Relaxed structures: Pm-3m Ca3SnO(110) on F-43m ZnTe(110)

3 cells of Ca3SnO(110) on 4 of ZnTe(110), with [1-11] along [1-10]; the film is strained by +3.3% and +3.3% in the plane and −1.2% along its normal. The learned potential PET-MAD placed the film on the substrate, for up to three pairs of terminations. DFT then relaxed up to 6 Å on each side of the interface, with the rest of the substrate held and the rest of the film rigid, and the same atoms of each slab alone.

The interface (63 Ca, 21 O, 21 Sn, 36 Te and 36 Zn atoms), relaxed in r2SCAN+rVV10:
177
Lattice="8.606 0 0 0 12.1707 0 0 0 56" pbc="T T F"
Te 2.148 4.4 7.031
Te 6.451 4.4 7.031
Te 2.148 10.485 7.031
Te 6.451 10.485 7.031
Zn 4.298 5.62 7.759
Zn 8.601 5.62 7.759
Zn 4.298 11.705 7.759
Zn 8.601 11.705 7.759
Zn 2.15 3.059 9.292
Zn 6.453 3.059 9.292
Zn 2.15 9.144 9.292
Zn 6.453 9.144 9.292
Te 4.3 1.528 9.396
Te 8.603 1.528 9.396
Te 4.3 7.613 9.396
Te 8.603 7.613 9.396
Te 2.152 4.547 11.5
Te 6.455 4.547 11.5
Zn 0.001 6.075 11.543
Zn 4.304 6.075 11.543
Te 2.152 10.633 11.5
Te 6.455 10.633 11.5
Zn 0.001 12.16 11.543
Zn 4.304 12.16 11.543
Te 0 1.521 13.666
Te 4.303 1.521 13.666
Zn 2.151 3.043 13.666
Zn 6.455 3.043 13.666
Te 0 7.607 13.666
Te 4.303 7.607 13.666
Zn 2.151 9.128 13.666
Zn 6.455 9.128 13.666
Zn 0 0 15.817
Zn 4.303 0 15.817
Te 2.151 4.564 15.817
Te 6.455 4.564 15.817
Zn 0 6.085 15.817
Zn 4.303 6.085 15.817
Te 2.151 10.649 15.817
Te 6.455 10.649 15.817
Te 0 1.521 17.969
Te 4.303 1.521 17.969
Zn 2.151 3.043 17.969
Zn 6.455 3.043 17.969
Te 0 7.607 17.969
Te 4.303 7.607 17.969
Zn 2.151 9.128 17.969
Zn 6.455 9.128 17.969
Te 6.484 10.691 20.038
Zn 4.321 0.035 20.124
Te 2.14 4.532 20.063
Te 6.421 4.544 20.131
Zn 8.599 6.011 20.055
Te 2.148 10.693 20.112
Zn 0.008 0.088 20.217
Zn 4.264 6.094 20.171
Zn 6.407 8.883 21.903
Zn 2.064 3.008 22.204
Te 0.078 7.576 22.188
Zn 2.273 9.09 22.192
Te 4.287 1.537 22.32
Zn 6.529 3.062 22.324
Te 4.304 7.477 22.425
Te 8.566 1.428 22.522
Zn 4.068 11.228 23.107
Zn 0.153 5.582 23.866
Te 6.37 10.339 24.106
Te 2.472 4.552 24.251
Te 6.432 4.682 24.435
Te 1.878 10.565 24.488
Zn 8.122 11.991 25.285
Zn 5.213 8.398 25.507
Ca 0.182 2.967 25.733
Ca 1.8 7.604 26.17
Ca 4.452 11.706 26.245
Ca 4.694 3.452 26.916
Sn 7.265 0.724 27.59
Ca 7.301 6.494 27.566
O 0.371 8.558 27.703
Ca 1.546 10.704 27.716
O 3.063 0.244 27.769
Sn 1.572 4.768 27.885
Sn 4.354 8.707 27.859
O 5.956 4.784 27.996
Ca 1.816 1.701 29.065
Ca 7.332 9.613 29.1
Ca 7.35 3.629 29.324
Ca 4.436 5.682 29.348
Ca 1.532 7.616 29.441
Ca 4.5 11.839 29.426
Ca 7.511 0.531 30.987
O 0.239 2.565 31.042
Sn 4.562 2.567 31.012
Sn 1.671 10.676 31.004
O 5.986 10.698 30.98
Ca 1.642 4.575 31.081
O 3.096 6.656 31.101
Sn 7.363 6.683 31.052
Ca 4.558 8.666 31.074
Ca 1.688 1.556 32.683
Ca 7.426 3.585 32.683
Ca 4.557 5.613 32.683
Ca 1.688 7.642 32.683
Ca 7.426 9.67 32.683
Ca 4.557 11.698 32.683
O 3.123 0.542 34.362
Sn 7.426 0.542 34.362
Ca 4.557 2.571 34.362
Sn 1.688 4.599 34.362
O 5.991 4.599 34.362
Ca 7.426 6.627 34.362
O 0.254 8.656 34.362
Sn 4.557 8.656 34.362
Ca 1.688 10.684 34.362
Ca 1.688 1.556 36.041
Ca 7.426 3.585 36.041
Ca 4.557 5.613 36.041
Ca 1.688 7.642 36.041
Ca 7.426 9.67 36.041
Ca 4.557 11.698 36.041
Ca 7.426 0.542 37.721
O 0.254 2.571 37.721
Sn 4.557 2.571 37.721
Ca 1.688 4.599 37.721
O 3.123 6.627 37.721
Sn 7.426 6.627 37.721
Ca 4.557 8.656 37.721
Sn 1.688 10.684 37.721
O 5.991 10.684 37.721
Ca 1.688 1.556 39.4
Ca 7.426 3.585 39.4
Ca 4.557 5.613 39.4
Ca 1.688 7.642 39.4
Ca 7.426 9.67 39.4
Ca 4.557 11.698 39.4
O 3.123 0.542 41.079
Sn 7.426 0.542 41.079
Ca 4.557 2.571 41.079
Sn 1.688 4.599 41.079
O 5.991 4.599 41.079
Ca 7.426 6.627 41.079
O 0.254 8.656 41.079
Sn 4.557 8.656 41.079
Ca 1.688 10.684 41.079
Ca 1.688 1.556 42.758
Ca 7.426 3.585 42.758
Ca 4.557 5.613 42.758
Ca 1.688 7.642 42.758
Ca 7.426 9.67 42.758
Ca 4.557 11.698 42.758
Ca 7.47 0.513 44.424
O 0.254 2.571 44.393
Sn 4.521 2.593 44.402
Ca 1.732 4.57 44.424
O 3.122 6.628 44.393
Sn 7.389 6.65 44.402
Ca 4.601 8.627 44.424
Sn 1.652 10.707 44.402
O 5.991 10.685 44.393
Ca 7.361 3.632 45.941
Ca 1.624 7.689 45.941
Ca 4.492 11.745 45.941
Ca 1.602 1.62 46.365
Ca 4.471 5.676 46.365
Ca 7.34 9.733 46.365
O 3.307 0.406 47.742
Sn 7.342 0.601 47.744
Ca 4.537 2.588 47.735
O 6.175 4.462 47.742
Sn 1.605 4.657 47.744
Ca 7.406 6.645 47.735
O 0.438 8.519 47.742
Sn 4.473 8.714 47.744
Ca 1.668 10.702 47.735
Ca 7.688 3.398 49.088
Ca 1.951 7.455 49.088
Ca 4.819 11.512 49.088

The strained slab of Pm-3m Ca3SnO(110) alone (63 Ca, 21 O and 21 Sn atoms), relaxed in r2SCAN+rVV10:
105
Lattice="8.606 0 0 0 12.1707 0 0 0 35.84" pbc="T T F"
Ca 7.733 3.356 6.557
Ca 1.99 7.417 6.558
Ca 4.86 11.473 6.557
O 3.36 0.354 7.905
Sn 7.396 0.551 7.897
Ca 4.589 2.55 7.915
O 6.231 4.41 7.904
Sn 1.658 4.609 7.897
Ca 7.452 6.597 7.916
O 0.491 8.47 7.906
Sn 4.526 8.666 7.896
Ca 1.719 10.661 7.917
Ca 1.661 1.567 9.281
Ca 4.525 5.626 9.287
Ca 7.398 9.678 9.277
Ca 7.403 3.589 9.697
Ca 1.665 7.649 9.697
Ca 4.536 11.706 9.696
Ca 7.503 0.476 11.218
O 0.291 2.534 11.236
Sn 4.558 2.559 11.215
Ca 1.763 4.534 11.219
O 3.16 6.59 11.235
Sn 7.426 6.615 11.215
Ca 4.634 8.594 11.219
O 6.028 10.648 11.237
Sn 1.69 10.672 11.216
Ca 1.733 1.514 12.883
Ca 7.47 3.543 12.883
Ca 4.601 5.571 12.883
Ca 1.733 7.6 12.883
Ca 7.47 9.628 12.883
Ca 4.601 11.657 12.883
O 3.167 0.5 14.562
Sn 7.47 0.5 14.562
Ca 4.601 2.529 14.562
Sn 1.733 4.557 14.562
O 6.036 4.557 14.562
Ca 7.47 6.585 14.562
O 0.298 8.614 14.562
Sn 4.601 8.614 14.562
Ca 1.733 10.642 14.562
Ca 1.733 1.514 16.242
Ca 7.47 3.543 16.242
Ca 4.601 5.571 16.242
Ca 1.733 7.6 16.242
Ca 7.47 9.628 16.242
Ca 4.601 11.657 16.242
Ca 7.47 0.5 17.921
O 0.298 2.529 17.921
Sn 4.601 2.529 17.921
Ca 1.733 4.557 17.921
O 3.167 6.585 17.921
Sn 7.47 6.585 17.921
Ca 4.601 8.614 17.921
Sn 1.733 10.642 17.921
O 6.036 10.642 17.921
Ca 1.733 1.514 19.6
Ca 7.47 3.543 19.6
Ca 4.601 5.571 19.6
Ca 1.733 7.6 19.6
Ca 7.47 9.628 19.6
Ca 4.601 11.657 19.6
O 3.167 0.5 21.279
Sn 7.47 0.5 21.279
Ca 4.601 2.529 21.279
Sn 1.733 4.557 21.279
O 6.036 4.557 21.279
Ca 7.47 6.585 21.279
O 0.298 8.614 21.279
Sn 4.601 8.614 21.279
Ca 1.733 10.642 21.279
Ca 1.733 1.514 22.959
Ca 7.47 3.543 22.959
Ca 4.601 5.571 22.959
Ca 1.733 7.6 22.959
Ca 7.47 9.628 22.959
Ca 4.601 11.657 22.959
Ca 7.514 0.471 24.624
O 0.298 2.529 24.593
Sn 4.565 2.551 24.602
Ca 1.777 4.528 24.624
O 3.167 6.586 24.593
Sn 7.434 6.608 24.602
Ca 4.646 8.585 24.624
O 6.035 10.643 24.593
Sn 1.696 10.665 24.602
Ca 7.406 3.59 26.142
Ca 1.668 7.647 26.142
Ca 4.537 11.704 26.142
Ca 1.647 1.578 26.565
Ca 4.515 5.635 26.565
Ca 7.384 9.691 26.565
O 3.351 0.364 27.943
Sn 7.387 0.559 27.944
Ca 4.582 2.547 27.936
O 6.22 4.42 27.943
Sn 1.649 4.615 27.944
Ca 7.45 6.604 27.936
O 0.483 8.477 27.943
Sn 4.518 8.672 27.944
Ca 1.713 10.66 27.936
Ca 7.733 3.357 29.288
Ca 1.996 7.413 29.288
Ca 4.864 11.47 29.288
